Relaxed structures: P4mm BaTiO3(100) on P63/mmc BaAgP(10-10)

5 cells of BaTiO3(100) on 2 of BaAgP(10-10), with [02-1] along [0001]; the film is strained by +0.1% and −1.1% in the plane and +1.1% along its normal. The learned potential PET-MAD placed the film on the substrate, for up to three pairs of terminations. DFT then relaxed up to 6 Å on each side of the interface, with the rest of the substrate held and the rest of the film rigid, and the same atoms of each slab alone.

The strained slab of P4mm BaTiO3(100) alone (25 Ba, 75 O and 25 Ti atoms), relaxed in r2SCAN+rVV10:
125
Lattice="0 8.8647 0 -8.9675 0 0 0 0 32" pbc="T T F"
O -5.783 0.732 7.007
O -3.115 1.668 6.997
O -0.403 2.505 7.007
O -6.702 3.441 6.998
O -3.99 4.278 7.007
O -1.321 5.214 6.997
O -7.577 6.051 7.007
O -4.908 6.987 6.997
O -2.197 7.823 7.007
O -8.495 8.76 6.997
Ti -7.798 1.593 7.131
Ti -2.418 3.366 7.131
Ti -6.005 5.139 7.131
Ti -0.625 6.912 7.131
Ti -4.212 8.684 7.131
Ba -1.446 0.726 8.948
Ba -5.033 2.499 8.948
Ba -8.62 4.272 8.948
Ba -3.24 6.045 8.948
Ba -6.827 7.818 8.948
O -7.664 1.627 8.993
O -2.284 3.4 8.993
O -5.871 5.173 8.993
O -0.49 6.946 8.993
O -4.077 8.719 8.993
O -5.842 0.726 11.009
Ti -7.808 1.592 11.046
O -3.167 1.645 11.006
O -0.462 2.498 11.009
O -6.754 3.418 11.006
Ti -2.428 3.365 11.046
O -4.049 4.271 11.009
Ti -6.015 5.138 11.045
O -1.374 5.191 11.006
O -7.636 6.044 11.009
Ti -0.634 6.91 11.046
O -4.96 6.964 11.006
O -2.255 7.817 11.009
O -8.547 8.737 11.006
Ti -4.221 8.683 11.046
Ba -1.46 0.719 13.034
O -7.674 1.626 12.97
Ba -5.047 2.492 13.034
O -2.294 3.399 12.97
Ba -8.634 4.265 13.034
O -5.881 5.172 12.97
Ba -3.254 6.038 13.034
O -0.5 6.945 12.97
Ba -6.841 7.811 13.034
O -4.087 8.718 12.97
O -5.837 0.747 15.012
O -3.166 1.658 15.008
O -0.457 2.52 15.012
O -6.753 3.431 15.008
O -4.044 4.293 15.012
O -1.372 5.204 15.008
O -7.631 6.066 15.012
O -4.959 6.977 15.008
O -2.25 7.839 15.012
O -8.546 8.75 15.008
Ti -7.801 1.587 15.089
Ti -2.421 3.36 15.089
Ti -6.008 5.133 15.089
Ti -0.627 6.906 15.089
Ti -4.215 8.679 15.089
O -7.674 1.626 16.991
O -2.294 3.399 16.991
O -5.881 5.172 16.991
O -0.5 6.945 16.991
O -4.087 8.718 16.991
Ba -1.46 0.719 17.055
Ba -5.047 2.492 17.055
Ba -8.634 4.265 17.055
Ba -3.254 6.038 17.055
Ba -6.841 7.811 17.055
O -5.837 0.747 19.033
O -3.166 1.658 19.029
O -0.457 2.52 19.033
O -6.753 3.431 19.029
O -4.044 4.293 19.033
O -1.372 5.204 19.029
O -7.631 6.066 19.033
O -4.959 6.977 19.029
O -2.25 7.839 19.033
O -8.546 8.75 19.029
Ti -7.801 1.587 19.11
Ti -2.421 3.36 19.11
Ti -6.008 5.133 19.11
Ti -0.627 6.906 19.11
Ti -4.215 8.679 19.11
Ba -1.455 0.728 21.039
O -7.683 1.627 21.029
Ba -5.042 2.501 21.039
O -2.302 3.399 21.029
Ba -8.629 4.274 21.039
O -5.889 5.172 21.029
Ba -3.248 6.047 21.039
O -0.508 6.945 21.029
Ba -6.835 7.82 21.039
O -4.096 8.718 21.029
O -5.885 0.727 23.088
Ti -7.759 1.614 23.121
O -3.202 1.633 23.083
O -0.504 2.5 23.088
O -6.789 3.406 23.083
Ti -2.378 3.387 23.121
O -4.091 4.273 23.088
Ti -5.965 5.16 23.121
O -1.409 5.178 23.083
O -7.678 6.046 23.088
Ti -0.585 6.932 23.121
O -4.996 6.951 23.083
O -2.298 7.819 23.088
O -8.583 8.724 23.083
Ti -4.172 8.705 23.121
Ba -1.451 0.734 24.965
O -7.687 1.623 25.002
Ba -5.038 2.507 24.965
O -2.306 3.397 25.002
Ba -8.626 4.28 24.965
O -5.893 5.169 25.002
Ba -3.245 6.053 24.965
O -0.513 6.942 25.002
Ba -6.832 7.826 24.965
O -4.1 8.715 25.002

The interface (24 Ag, 49 Ba, 75 O, 24 P and 25 Ti atoms), relaxed in r2SCAN+rVV10:
197
Lattice="0 8.8647 0 -8.9675 0 0 0 0 57.6" pbc="T T F"
Ag -6.724 6.646 6.669
Ag -2.241 6.646 6.669
P -8.966 6.645 7.634
P -4.482 6.645 7.634
Ba -6.721 0.033 8.949
Ba -2.237 0.033 8.949
Ba -6.726 4.402 8.95
Ba -2.243 4.402 8.95
P -4.483 2.22 10.174
P 0 2.22 10.174
Ag -4.485 6.648 10.208
Ag -0.002 6.648 10.208
Ag -6.721 2.215 11.525
Ag -2.237 2.215 11.525
P -6.727 6.653 11.477
P -2.243 6.653 11.477
Ba -4.484 0 12.803
Ba 0 0 12.803
Ba -4.484 4.432 12.803
Ba 0 4.432 12.803
P -6.726 2.216 14.098
P -2.242 2.216 14.098
Ag -6.726 6.649 14.098
Ag -2.242 6.649 14.098
Ag -4.484 2.216 15.392
Ag 0 2.216 15.392
P -4.484 6.649 15.392
P 0 6.649 15.392
Ba -6.726 0 16.687
Ba -2.242 0 16.687
Ba -6.726 4.432 16.687
Ba -2.242 4.432 16.687
P -4.484 2.216 17.981
P 0 2.216 17.981
Ag -4.484 6.649 17.981
Ag 0 6.649 17.981
Ag -6.726 2.216 19.275
Ag -2.242 2.216 19.275
P -6.726 6.649 19.275
P -2.242 6.649 19.275
Ba -4.484 0 20.57
Ba 0 0 20.57
Ba -4.484 4.432 20.57
Ba 0 4.432 20.57
P -6.726 2.216 21.864
P -2.242 2.216 21.864
Ag -6.726 6.649 21.864
Ag -2.242 6.649 21.864
Ag -4.484 2.216 23.158
Ag 0 2.216 23.158
P -4.484 6.649 23.158
P 0 6.649 23.158
Ba -6.726 0 24.453
Ba -2.242 0 24.453
Ba -6.726 4.432 24.453
Ba -2.242 4.432 24.453
P -4.479 2.228 25.751
P -0.005 2.207 25.751
Ag -4.485 6.617 25.754
Ag -8.966 6.686 25.754
Ag -6.726 2.219 27.013
Ag -2.242 2.219 27.049
P -6.726 6.653 27.069
P -2.242 6.653 27.071
Ba -8.963 4.463 28.23
Ba -4.489 8.844 28.235
Ba -0.019 0.043 28.427
Ba -4.466 4.401 28.421
P -6.729 2.223 29.551
P -2.242 2.224 29.603
Ag -4.537 1.884 30.734
Ag -8.922 2.579 30.741
O -4.878 1.351 32.905
O -8.534 3.135 32.901
Ba -7.593 0.449 32.983
Ba -2.255 2.238 33.038
Ba -5.898 4.021 32.973
O -3.128 4.936 32.996
Ba -0.492 5.767 33.01
O -6.699 6.676 32.97
Ba -4.039 7.571 33.009
O -1.303 8.414 32.995
O -3.109 0.455 34.897
Ti -4.979 1.358 34.93
O -0.406 1.364 34.893
O -6.689 2.235 34.853
Ti -8.583 3.112 34.936
O -4.031 3.137 34.895
O -1.302 4.007 34.9
O -7.604 4.9 34.874
Ti -3.213 4.902 34.877
O -4.906 5.789 34.902
Ti -6.782 6.662 34.876
O -2.22 6.68 34.913
O -8.484 7.544 34.902
Ti -1.388 8.429 34.876
O -5.799 8.466 34.874
Ba -7.653 0.441 36.911
O -4.92 1.361 36.878
Ba -2.271 2.232 36.915
O -8.491 3.126 36.88
Ba -5.849 4.026 36.911
O -3.118 4.899 36.93
Ba -0.482 5.791 36.916
O -6.701 6.678 36.917
Ba -4.053 7.543 36.914
O -1.314 8.456 36.932
O -3.078 0.475 38.874
O -0.406 1.386 38.871
O -6.665 2.248 38.874
O -3.993 3.159 38.871
O -1.284 4.021 38.874
O -7.58 4.932 38.871
O -4.871 5.793 38.874
O -2.2 6.705 38.871
O -8.458 7.566 38.874
O -5.787 8.478 38.871
Ti -5.042 1.315 38.952
Ti -8.629 3.087 38.952
Ti -3.249 4.861 38.952
Ti -6.836 6.633 38.952
Ti -1.455 8.406 38.952
Ba -7.668 0.447 40.917
O -4.915 1.354 40.853
Ba -2.288 2.22 40.917
O -8.502 3.127 40.853
Ba -5.875 3.993 40.917
O -3.121 4.9 40.853
Ba -0.494 5.766 40.917
O -6.708 6.673 40.853
Ba -4.081 7.539 40.917
O -1.328 8.446 40.853
O -3.078 0.475 42.895
O -0.406 1.386 42.892
O -6.665 2.248 42.895
O -3.993 3.159 42.892
O -1.284 4.021 42.895
O -7.58 4.932 42.892
O -4.871 5.793 42.895
O -2.2 6.705 42.892
O -8.458 7.566 42.895
O -5.787 8.478 42.892
Ti -5.042 1.315 42.973
Ti -8.629 3.087 42.973
Ti -3.249 4.861 42.973
Ti -6.836 6.633 42.973
Ti -1.455 8.406 42.973
Ba -7.668 0.447 44.938
O -4.915 1.354 44.874
Ba -2.288 2.22 44.938
O -8.502 3.127 44.874
Ba -5.875 3.993 44.938
O -3.121 4.9 44.874
Ba -0.494 5.766 44.938
O -6.708 6.673 44.874
Ba -4.081 7.539 44.938
O -1.328 8.446 44.874
O -3.083 0.449 46.897
Ti -5.049 1.318 46.915
O -0.41 1.378 46.895
O -6.67 2.222 46.897
Ti -8.636 3.091 46.915
O -3.997 3.151 46.895
O -1.29 3.994 46.897
O -7.584 4.924 46.895
Ti -3.256 4.864 46.915
O -4.877 5.767 46.897
Ti -6.843 6.636 46.915
O -2.203 6.697 46.895
O -8.464 7.54 46.897
Ti -1.462 8.409 46.915
O -5.79 8.47 46.895
O -4.914 1.353 48.886
O -8.501 3.126 48.886
O -3.121 4.899 48.886
O -6.708 6.672 48.886
O -1.327 8.444 48.886
Ba -7.667 0.452 48.975
Ba -2.286 2.225 48.975
Ba -5.873 3.998 48.975
Ba -0.493 5.771 48.975
Ba -4.08 7.543 48.975
Ti -5.066 1.314 50.79
Ti -8.653 3.087 50.79
Ti -3.273 4.86 50.79
Ti -6.86 6.633 50.79
Ti -1.48 8.406 50.79
O -3.029 0.454 50.897
O -0.364 1.401 50.906
O -6.617 2.227 50.897
O -3.951 3.174 50.906
O -1.236 4 50.897
O -7.538 4.947 50.906
O -4.823 5.773 50.897
O -2.157 6.719 50.906
O -8.41 7.546 50.897
O -5.744 8.492 50.906

The strained slab of P4mm BaTiO3(100) alone (25 Ba, 75 O and 25 Ti atoms), relaxed in r2SCAN+rVV10:
125
Lattice="0 8.8647 0 -8.9675 0 0 0 0 32" pbc="T T F"
O -4.912 1.359 7.041
O -8.5 3.132 7.041
O -3.119 4.904 7.041
O -6.706 6.678 7.041
O -1.325 8.45 7.041
Ba -7.641 0.469 7.079
Ba -2.26 2.243 7.079
Ba -5.847 4.015 7.079
Ba -0.467 5.788 7.079
Ba -4.054 7.562 7.079
Ti -4.978 1.355 8.947
Ti -8.565 3.128 8.947
Ti -3.185 4.901 8.947
Ti -6.772 6.674 8.948
Ti -1.392 8.447 8.948
O -3.112 0.464 8.955
O -0.432 1.364 8.958
O -6.699 2.237 8.955
O -4.019 3.137 8.958
O -1.319 4.01 8.955
O -7.606 4.91 8.958
O -4.905 5.783 8.955
O -2.225 6.683 8.958
O -8.492 7.556 8.955
O -5.812 8.456 8.958
Ba -7.647 0.465 10.978
O -4.91 1.361 10.989
Ba -2.267 2.238 10.978
O -8.497 3.134 10.989
Ba -5.854 4.011 10.978
O -3.117 4.907 10.989
Ba -0.473 5.784 10.978
O -6.704 6.68 10.989
Ba -4.06 7.557 10.978
O -1.323 8.453 10.989
O -3.079 0.478 12.937
O -0.407 1.389 12.934
O -6.666 2.251 12.937
O -3.994 3.162 12.934
O -1.285 4.024 12.937
O -7.581 4.935 12.934
O -4.872 5.797 12.937
O -2.201 6.708 12.934
O -8.459 7.57 12.937
O -5.788 8.481 12.934
Ti -5.043 1.318 13.015
Ti -8.63 3.091 13.015
Ti -3.249 4.864 13.015
Ti -6.837 6.637 13.015
Ti -1.456 8.41 13.015
O -4.916 1.358 14.916
O -8.503 3.131 14.916
O -3.122 4.904 14.916
O -6.709 6.677 14.916
O -1.329 8.45 14.916
Ba -7.669 0.451 14.98
Ba -2.289 2.224 14.98
Ba -5.876 3.996 14.98
Ba -0.495 5.769 14.98
Ba -4.082 7.542 14.98
O -3.079 0.478 16.958
Ti -5.043 1.318 17.036
O -0.407 1.389 16.954
O -6.666 2.251 16.958
Ti -8.63 3.091 17.036
O -3.994 3.162 16.954
O -1.285 4.024 16.958
O -7.581 4.935 16.954
Ti -3.249 4.864 17.036
O -4.872 5.797 16.958
Ti -6.837 6.637 17.036
O -2.201 6.708 16.954
O -8.459 7.57 16.958
Ti -1.456 8.41 17.036
O -5.788 8.481 16.954
O -4.916 1.358 18.937
O -8.503 3.131 18.937
O -3.122 4.904 18.937
O -6.709 6.677 18.937
O -1.329 8.45 18.937
Ba -7.669 0.451 19.001
Ba -2.289 2.224 19.001
Ba -5.876 3.996 19.001
Ba -0.495 5.769 19.001
Ba -4.082 7.542 19.001
O -3.084 0.452 20.959
Ti -5.05 1.321 20.978
O -0.41 1.382 20.958
O -6.671 2.225 20.959
Ti -8.637 3.094 20.978
O -3.997 3.155 20.958
O -1.291 3.998 20.959
O -7.584 4.928 20.958
Ti -3.257 4.867 20.978
O -4.878 5.771 20.959
Ti -6.844 6.64 20.978
O -2.204 6.701 20.958
O -8.465 7.544 20.959
Ti -1.463 8.413 20.978
O -5.791 8.474 20.958
O -4.915 1.356 22.949
O -8.502 3.129 22.949
O -3.122 4.902 22.949
O -6.708 6.675 22.949
O -1.328 8.448 22.949
Ba -7.668 0.455 23.038
Ba -2.287 2.228 23.038
Ba -5.874 4.001 23.038
Ba -0.494 5.774 23.038
Ba -4.081 7.547 23.038
Ti -5.067 1.317 24.853
Ti -8.654 3.09 24.853
Ti -3.274 4.863 24.853
Ti -6.861 6.636 24.853
Ti -1.48 8.409 24.853
O -3.03 0.458 24.96
O -0.365 1.404 24.968
O -6.617 2.231 24.96
O -3.952 3.177 24.968
O -1.237 4.004 24.96
O -7.539 4.95 24.968
O -4.824 5.777 24.96
O -2.158 6.723 24.968
O -8.411 7.55 24.96
O -5.745 8.496 24.968
